Relaxed structures: amorphous Ge11S50Te39

A learned potential made each cell by melting and quenching, and DFT then relaxed it at 0 K.

A cell of the glass, with its volume free (Ge11S50Te39), relaxed in r2SCAN+rVV10:
100
Lattice="14.2793 0 0 0 14.2793 0 0 0 14.2793" pbc="T T T"
S 6.836 12.799 0.013
S 4.527 1.38 0.423
S 0.668 1.003 0.601
Ge 2.714 0.198 1.007
Ge 0.846 3.09 1.339
Te 13.111 9.197 1.296
Te 8.943 5.445 1.577
Te 10.359 10.049 1.698
S 4.953 10.329 1.679
Te 6.598 8.492 1.84
S 13.044 3.693 1.872
Te 1.425 7.455 1.927
Te 0.985 11.796 2.015
Te 7.245 13.892 2.082
S 4.024 4.133 2.153
Te 11.849 0.065 2.628
S 2.494 2.947 2.902
S 2.68 13.383 2.961
Te 12.889 7.248 3.19
S 7.01 2.901 3.389
S 4.506 5.542 3.543
Te 10.127 8.125 3.6
Te 5.683 11.677 3.569
Te 9.877 12.72 3.564
Te 12.892 2.835 4.11
Te 2.538 8.839 4.107
S 7.475 10.367 4.258
Te 0.052 10.93 4.406
Ge 6.234 4.59 4.719
S 8.069 1.874 4.837
S 0.086 4.695 4.882
S 4.924 0.28 5.064
S 7.637 6.206 5.139
Te 12.31 12.739 5.285
S 1.327 0.759 5.844
S 11.261 6.051 5.88
Ge 6.318 1.582 6.231
Te 1.403 7.434 6.216
Te 5.215 8.732 6.318
S 5.387 3.567 6.545
Ge 3.256 14.078 6.511
Te 11.981 8.674 6.608
S 3.373 11.874 6.575
Te 9.299 5.421 7.111
Te 13.633 4.573 7.184
S 10.384 0.014 7.296
S 10.124 1.963 7.344
Te 3.881 6.538 7.308
S 12.402 11.198 7.312
Te 8.884 9.534 7.436
Te 1.027 11.401 7.37
Te 8.092 13.065 7.721
Ge 1.334 1.595 7.934
S 1.501 3.792 8.108
S 6.916 0.795 8.231
Te 6.312 10.239 8.422
S 3.337 0.762 8.542
S 13.743 0.75 8.884
S 6.471 6.167 8.855
S 10.982 4.494 9.091
Te 12.299 7.946 9.27
S 10.366 2.587 9.372
Te 9.345 7.798 9.546
Te 1.184 8.24 9.711
S 1.245 10.664 9.733
Te 7.28 4.202 9.952
S 11.127 13.098 10.338
S 5.153 3.204 10.515
Te 4.958 7.878 10.484
Te 3.776 12.232 10.457
S 14.18 5.347 10.867
Ge 14.157 1.019 11.057
S 3.345 5.891 11.152
S 10.099 9.428 11.349
S 5.376 13.933 11.263
S 1.823 2.076 11.362
S 7.863 11.794 11.399
Ge 9.471 13.342 11.866
S 8.514 1.094 12.017
S 4.372 4.387 12.007
S 10.281 5.607 11.994
Ge 12.34 12.468 12.086
S 0.092 13.33 12.093
Ge 0.446 3.638 12.203
S 6.585 7.172 12.175
Te 4.289 10.174 12.215
S 12.845 2.394 12.252
Te 12.641 6.5 12.432
S 8.544 10.178 12.426
S 12.837 10.28 12.372
Te 1.187 8.087 12.738
S 0.59 10.38 12.944
Ge 4.984 13.825 13.445
S 10.761 12.969 13.662
Te 9.706 7.134 13.756
S 3.026 12.802 13.81
S 1.399 4.554 14.011
Te 7.324 3.909 14.237
Te 5.293 6.992 14.227
Te 9.155 1.8 14.271

A cell of the glass, with its volume free (Ge11S50Te39), relaxed in r2SCAN+rVV10:
100
Lattice="14.4239 0 0 0 14.4239 0 0 0 14.4239" pbc="T T T"
S 4.36 1.605 0.315
S 0.914 9.016 0.309
Te 9.736 4.956 0.931
S 2.736 12.278 0.945
Te 11.069 0.261 0.955
S 3.368 6.498 1.033
S 6.718 7.868 1.084
Ge 4.57 8.392 1.084
S 8.598 0.246 1.159
Ge 8.314 12.45 1.15
Te 14.213 2.381 1.442
S 13.84 13.802 1.533
S 6.417 4.05 1.67
Te 12.064 8.491 1.672
Te 14.08 5.258 1.929
S 6.317 11.789 1.892
Ge 4.797 2.641 2.273
S 9.573 11.422 2.729
Te 10.846 3.385 2.936
Ge 2.712 11.207 2.917
S 2.924 3.601 3.04
S 4.117 9.445 3.033
S 10.472 7.349 3.161
S 0.575 10.552 3.16
S 5.304 0.96 3.664
S 13.926 1.822 3.744
Te 7.082 5.097 3.734
Ge 7.54 11.258 3.706
Te 1.443 0.008 3.979
S 5.136 6.487 4.011
Te 8.766 2.041 4.226
Te 1.055 8.466 4.341
Te 10.759 14.096 4.443
S 12.415 12.139 4.468
S 3.319 12.54 4.512
Ge 3.787 4.842 4.674
Te 11.869 6.189 4.728
S 7.141 9.327 4.722
S 7.1 12.939 5.103
Ge 4.409 1.567 5.623
S 1.994 5.641 5.769
Te 13.177 8.409 5.847
S 2.226 1.187 5.952
Te 14.024 12.746 6.058
S 4.9 3.652 6.217
Te 8.94 9.206 6.377
Te 12.203 0.847 6.631
S 8.554 6.775 6.578
Te 8.951 12.728 6.593
S 3.532 9.682 6.73
S 11.111 3.092 6.867
Te 8.7 3.044 7.019
S 6.557 6.66 7.105
S 5.682 0.53 7.163
S 3.178 6.321 7.367
S 2.535 8.2 7.775
S 5.126 10.261 7.894
Te 12.04 11.778 8.196
S 7.453 12.062 8.645
S 2.78 13.104 8.564
Ge 4.232 0.339 8.841
Te 0.097 6.188 8.843
S 3.148 2.321 9.046
S 6.333 7.139 9.065
Te 13.249 9.372 9.202
Te 11.768 5.88 9.455
Ge 3.999 11.443 9.457
S 1.374 1.721 9.816
S 9.206 0.099 9.95
Te 12.041 3.168 9.892
Te 8.907 4.157 9.932
S 8.8 12.397 10.058
Te 12.93 13.668 10.143
S 2.508 10.005 10.317
Te 6.298 5.058 10.4
Te 9.409 8.453 10.534
S 5.518 0.177 10.669
Te 1.526 5.091 10.889
S 10.73 0.099 11.188
Te 5.188 12.375 11.556
Te 1.355 11.543 11.773
S 2.617 7.018 11.869
Te 13.463 9.459 11.931
Te 7.252 8.998 12.06
Te 1.848 1.49 12.253
Te 11.253 7.453 12.445
S 6.72 2.706 12.595
Te 12.338 3.488 12.646
Te 13.701 0.805 12.819
Te 9.437 3.105 13.304
Te 6.644 6.619 13.341
S 4.937 3.125 13.438
S 8.791 11.954 13.497
S 4.26 9.519 13.558
Te 11.241 12.249 13.804
S 0.1 5.665 14.007
Ge 1.826 7.078 13.967
Ge 2.346 10.564 14.013
S 13.971 12.813 14.19
S 10.47 8.858 14.386

A cell of the glass, with its volume free (Ge11S50Te39), relaxed in r2SCAN+rVV10:
100
Lattice="14.4652 0 0 0 14.4652 0 0 0 14.4652" pbc="T T T"
Te 5.162 5.437 0.17
S 9.097 4.444 0.554
Te 0.629 6.232 0.631
S 10.741 0.645 0.685
S 12.663 3.587 0.741
S 8.378 8.389 1.156
S 11.603 6.958 1.418
S 13.42 7.852 1.444
S 8.362 12.428 1.429
Ge 3.41 12.761 1.592
S 0.661 10.881 1.811
S 1.137 12.828 1.754
Te 1.841 2.787 2.028
Ge 11.807 2.017 2.092
S 4.476 10.858 2.123
Ge 9.197 14.383 2.098
S 7.537 1.45 2.228
Ge 8.654 3.361 2.448
Te 3.71 4.852 2.403
S 4.418 0.006 2.68
S 13.314 0.738 3.151
Ge 8.78 8.392 3.364
Te 2.809 8.429 3.499
S 10.567 3.077 3.604
Ge 8.687 11.953 3.611
S 7.43 4.685 3.812
S 6.568 8.376 3.888
S 9.91 10.172 4.105
S 9.938 13.747 4.104
Te 2.863 1.051 4.205
S 10.042 6.771 4.224
Te 5.492 3.282 4.372
S 6.674 12.049 4.549
S 0.354 10.923 4.948
S 14.14 3.676 4.959
Te 13.582 8.914 5.012
Te 1.205 6.972 5.103
Te 2.885 10.627 5.212
Ge 13.425 1.53 5.253
S 4.217 5.114 5.358
Te 6.324 9.9 5.733
S 4.176 13.977 6.035
S 0.277 0.048 6.335
S 8.073 1.092 6.265
S 13.262 4.687 6.475
S 11.677 1.409 6.617
Te 9.156 7.042 6.605
S 12.009 12.161 6.916
Te 6.542 2.745 7.268
Te 8.009 13.395 7.29
Te 9.023 4.476 7.434
Ge 12.848 14.151 7.499
S 5.513 7.699 7.676
Te 4.018 5.079 7.839
Te 13.201 8.488 7.849
Te 1.982 3.06 7.929
S 9.203 10.259 8.012
Te 4.051 0.619 8.113
S 0.143 4.858 8.088
Te 2.839 9.182 8.078
Te 0.425 10.517 8.504
Ge 10.612 11.742 8.643
Te 7.414 7.856 9.132
S 9.557 13.656 9.178
Te 2.549 13.159 9.631
S 12.961 14.081 9.704
Te 11.023 4.609 9.898
S 9.568 2.642 10.313
Te 13.434 3.23 10.281
S 7.017 5.763 10.37
Te 6.846 11.339 10.356
S 11.779 11.221 10.541
Te 0.638 0.184 10.814
Te 2.668 8.228 10.757
Te 3.515 5.208 10.918
Te 6.456 14.3 10.861
S 10.258 7.876 11.048
Te 14.343 7.878 11.072
Te 4.813 2.611 11.224
S 4.866 10.563 11.248
S 5.544 6.396 11.627
Ge 10.302 10.05 11.678
S 12.744 1.847 12.313
S 9.409 2.229 12.259
S 8.32 10.917 12.268
Te 14.286 5.497 12.51
S 9.297 7.076 12.677
S 1.475 11.771 12.712
S 7.331 14.077 13.085
Te 7.563 3.529 13.343
S 2.254 0.498 13.407
Te 3.937 12.996 13.438
Te 3.425 2.562 13.738
S 11.29 9.941 13.718
S 13.834 2.459 13.94
Te 0.769 9.95 13.924
Te 3.186 8.109 14.319
Te 5.107 10.149 14.291
S 5.773 14.453 14.343
Ge 10.268 8.111 14.447

A cell of the glass, with its volume free (Ge11S50Te39), relaxed in r2SCAN+rVV10:
100
Lattice="14.409 0 0 0 14.409 0 0 0 14.409" pbc="T T T"
Te 1.021 5.898 0.222
S 12.981 5.626 0.403
Te 13.078 13.99 0.456
S 4.541 8.612 1.003
Te 1.688 13.409 1.1
S 4.207 12.647 1.246
Te 6.976 9.694 1.268
Te 13.431 9.883 1.283
Te 7.876 7.085 1.411
Te 6.939 0.056 1.774
Te 9.301 1.439 1.948
S 8.365 3.678 1.914
Te 10.468 7.73 1.884
Te 4.611 4.422 1.996
Te 10.669 12.448 2.019
Te 1.752 10.033 2.069
Te 13.355 2.247 2.713
Te 1.429 3.627 2.676
Te 11.735 4.384 3.333
Te 9.339 10.383 3.559
Te 1.237 7.84 3.976
Te 5.483 1.639 4.07
Te 12.927 7.664 4.095
Te 1.282 0.171 4.18
S 5.845 10.863 4.293
Te 11.372 13.792 4.344
Te 7.713 4.058 4.403
S 2.398 10.885 4.443
Te 3.664 12.899 4.45
Te 5.05 7.288 4.565
S 7.605 11.742 4.802
Te 13.726 12.43 4.773
S 9.31 5.95 5.136
Te 0.94 4.779 5.199
S 11.747 3.349 5.54
Te 12.039 9.991 5.686
Te 4.363 5.245 6.147
S 0.689 1.306 6.378
S 1.882 2.908 6.524
Ge 10.621 4.938 6.607
Te 5.253 9.337 6.553
S 6.557 4.441 6.824
Te 5.259 1.925 6.871
Te 8.124 9.364 6.927
S 13.969 9.48 7.152
S 7.675 1.244 7.358
S 11.91 6.643 7.374
S 4.239 14.139 7.556
S 7.638 13.689 7.655
S 11.287 0.639 8.073
S 0.805 12.782 8.187
S 8.177 7.401 8.257
S 9.631 3.97 8.377
S 4.8 7.68 8.418
S 13.315 3.43 8.452
Ge 13.883 11.062 8.697
Ge 13.096 5.6 8.922
S 3.495 10.983 8.876
S 11.745 11.669 8.907
Ge 11.317 2.661 9.033
S 0.781 6.363 8.967
S 4.081 0.271 9.537
S 7.248 13.455 9.701
S 2.276 1.204 9.838
S 3.984 4.031 9.787
Ge 4.73 9.372 9.847
Ge 11.793 13.72 9.801
S 5.992 3.747 9.95
Ge 1.049 13.763 10.174
Ge 8.042 8.298 10.333
S 0.169 9.947 10.499
S 6.729 10.111 10.469
S 8.812 12.447 10.494
S 10.123 8.946 10.737
Ge 2.254 10.726 10.712
S 12.123 5.978 10.915
S 3.544 5.631 11.092
Ge 1.303 5.698 11.058
S 13.506 14.319 11.105
S 6.475 2.265 11.263
S 11.209 2.494 11.262
S 10.152 13.756 11.354
S 0.515 3.639 11.549
S 3.469 9.133 11.688
Ge 12.731 4.051 11.844
S 2.187 12.681 11.771
S 7.135 7.004 11.89
Te 8.846 5.238 12.039
S 0.767 7.222 12.586
S 5.476 13.627 12.862
Te 10.409 8.596 13.184
Te 7.404 3.369 13.313
Te 13.344 11.57 13.555
S 7.298 13.969 13.676
S 4.754 11.938 13.805
Te 8.948 10.795 13.851
S 12.346 3.841 14.039
Te 4.242 2.678 14.264
Te 1.683 1.609 14.365
Te 4.489 6.482 14.396

A cell of the glass, with its volume free (Ge11S50Te39), relaxed in r2SCAN+rVV10:
100
Lattice="14.5001 0 0 0 14.5001 0 0 0 14.5001" pbc="T T T"
S 4.5 2.526 0.234
Ge 10.762 4.479 0.16
Te 5.274 13.965 0.365
Te 4.936 7.161 0.983
S 11.715 2.682 1.076
Te 13.221 6.808 1.158
S 8.374 11.157 1.386
Te 6.584 4.144 1.539
Te 1.086 4.555 1.457
S 10.892 6.183 1.648
S 12.023 10.616 1.671
S 4.417 9.382 1.812
S 0.793 8.939 2.067
Te 3.303 2.756 2.226
Te 13.581 12.386 2.237
Te 8.912 0.019 2.275
S 4.856 13.524 2.708
Ge 10.116 11.151 2.799
Te 2.564 12.599 2.804
Te 10.179 2.327 2.92
S 7.818 5.751 2.937
S 6.666 7.45 2.896
Ge 2.676 8.979 3.223
S 4.907 4.052 3.431
Te 13.656 7.546 3.742
S 0.878 4.477 3.937
S 10.068 13.092 3.9
S 0.412 0.899 4.013
S 10.089 9.454 4.239
Te 13.54 3.013 4.394
S 2.843 7.18 4.441
S 6.691 10.986 4.369
S 2.713 10.884 4.457
Te 11.713 5.601 4.635
S 3.617 0.933 5.273
Te 5.365 7.46 5.283
S 12.654 11.584 5.32
Ge 8.256 9.804 5.485
S 7.009 0.069 5.887
Ge 1.499 0.65 5.927
S 7.82 7.745 6.11
Ge 6.802 12.348 6.132
S 12.28 0.522 6.462
Te 13.626 9.708 6.557
Ge 4.975 0.114 6.825
S 12.774 5.757 6.833
S 1.147 13.125 6.807
Ge 13.405 13.12 6.77
S 3.715 4.194 6.868
S 8.501 11.329 7.167
S 4.788 12.427 7.184
S 6.925 3.547 7.335
Te 1.37 4.158 7.39
S 0.99 1.812 7.77
S 10.129 3.606 7.989
Te 10.822 6.549 7.997
Te 1.704 7.439 8.068
Te 4.564 7.031 8.252
Te 11.647 9.251 8.368
Te 5.413 9.588 8.42
Ge 5.006 3.225 8.455
Ge 11.575 0.777 8.597
S 9.503 14.472 8.586
S 4.631 1.039 8.812
S 12.698 12.352 8.763
S 11.64 2.944 9.206
Te 8.008 3.845 9.512
Te 2.381 10.166 9.564
S 12.94 14.061 9.898
Te 0.028 6.893 10.319
S 5.328 4.102 10.397
S 7.077 13.194 10.648
Ge 9.301 13.513 10.59
S 10.149 11.428 10.703
Te 0.835 4.35 10.906
Te 9.404 6.342 10.851
Te 14.435 10.306 10.93
S 1.729 13.633 10.98
Te 6.405 9.796 11.082
Te 3.706 12.139 11.198
S 2.385 0.995 11.398
S 5.709 7.59 11.584
Te 6.493 0.751 11.774
S 9.914 0.448 12.222
Te 11.624 7.253 12.438
S 13.691 1.227 12.873
Te 7.453 6.184 12.892
Te 2.863 7.835 12.923
Te 11.037 11.149 12.94
Te 2.411 5.049 13.121
S 12.268 4.978 13.05
S 8.226 0.289 13.401
Te 0.586 9.477 13.516
Te 1.517 1.694 13.576
Te 3.553 10.948 13.758
S 8.735 4.064 13.953
S 5.853 11.755 14.036
Te 9.171 9.585 14.238
S 12.949 0.096 14.361
S 14.165 12.864 14.461

A cell of the glass, with its volume free (Ge11S50Te39), relaxed in r2SCAN+rVV10:
100
Lattice="14.4314 0 0 0 14.4314 0 0 0 14.4314" pbc="T T T"
Ge 14.3 6.525 0.123
S 0.959 14.149 0.122
Te 9.515 1.564 0.481
S 12.056 6.906 0.507
Te 12.544 3.237 0.594
S 2.812 11.004 0.739
Ge 2.905 13.23 0.837
S 0.204 4.406 0.858
Ge 13.998 12.533 0.881
Te 7.809 9.171 1.213
S 12.103 13.617 1.427
Te 6.772 4.848 1.547
S 0.973 7.925 1.495
S 12.083 8.581 1.716
S 4.01 2.539 2.143
Te 8.14 12.922 2.328
S 6.478 0.147 2.819
S 0.008 11.651 2.875
S 7.945 3.134 2.975
S 0.4 1.533 3.09
S 3.031 13.484 3.055
Te 4.149 7.331 3.24
Ge 2.626 1.23 3.308
S 10.124 6.198 3.257
Te 13.787 7.962 3.31
Ge 12.454 12.558 3.387
S 10.768 11.167 3.532
Te 6.617 10.886 3.597
S 11.423 2.981 3.716
Te 8.555 8.028 3.838
Ge 9.534 4.22 4.066
S 12.814 4.483 4.143
S 1.85 4.627 4.357
Ge 0.156 3.2 4.561
Te 6.17 6.286 4.763
S 2.682 8.307 4.877
Ge 7.135 0.199 4.982
S 9.338 0.725 5.082
S 12.632 13.983 5.126
Te 11.32 9.388 5.349
S 3.418 1.429 5.392
Te 3.675 10.496 5.411
Ge 3.049 3.581 5.935
Te 6.429 12.352 6.002
S 9.074 4.305 6.247
S 13.186 10.704 6.256
S 4.851 4.689 6.489
S 6.477 1.65 6.581
S 0.272 2.228 6.637
Ge 8.656 2.131 6.698
S 12.172 7.213 6.743
S 14.202 7.357 6.807
S 9.8 12.095 6.759
Ge 12.024 12.603 6.764
S 8.927 7.456 7.452
S 1.516 3.522 7.624
S 7.183 8.355 7.857
S 11.907 4.539 8.075
Te 4.194 10.201 8.14
Te 11.891 2.092 8.19
Te 3.439 6.612 8.278
Te 0.555 9.128 8.34
Te 3.734 12.991 8.414
Te 10.689 8.979 8.479
S 9.549 11.252 8.575
Te 0.731 13.287 8.573
S 9.519 1.812 8.743
S 12.488 13.462 8.716
S 4.007 2.387 9.484
Te 5.908 6.839 9.479
Te 13.435 5.432 9.721
S 1.836 7.753 9.817
Te 6.242 3.089 10.036
Te 6.92 13.56 10.124
S 9.119 8.777 10.564
S 4.619 12.989 10.648
S 2.85 2.249 11.166
Te 0.829 13.713 11.305
S 6.909 1.155 11.375
S 12.098 4.928 11.647
Te 6.04 9.33 11.601
Te 1.79 4.611 11.824
Te 13.142 11.978 11.876
Te 9.103 4.517 12.135
Te 12.847 2.661 12.282
Te 10.561 8.177 12.348
Te 9.086 11.836 12.413
Te 10.67 0.862 12.542
S 0.565 6.922 12.525
Te 3.882 8.512 13.102
S 2.694 10.675 13.129
Te 5.325 5.713 13.251
S 10.543 10.384 13.589
Te 6.662 11.166 13.624
Te 7.298 3.195 13.731
S 13.923 10.866 13.842
S 3.113 4.855 13.872
Te 8.468 6.887 13.987
Te 3.741 2.021 14.196
S 4.593 14.113 14.173
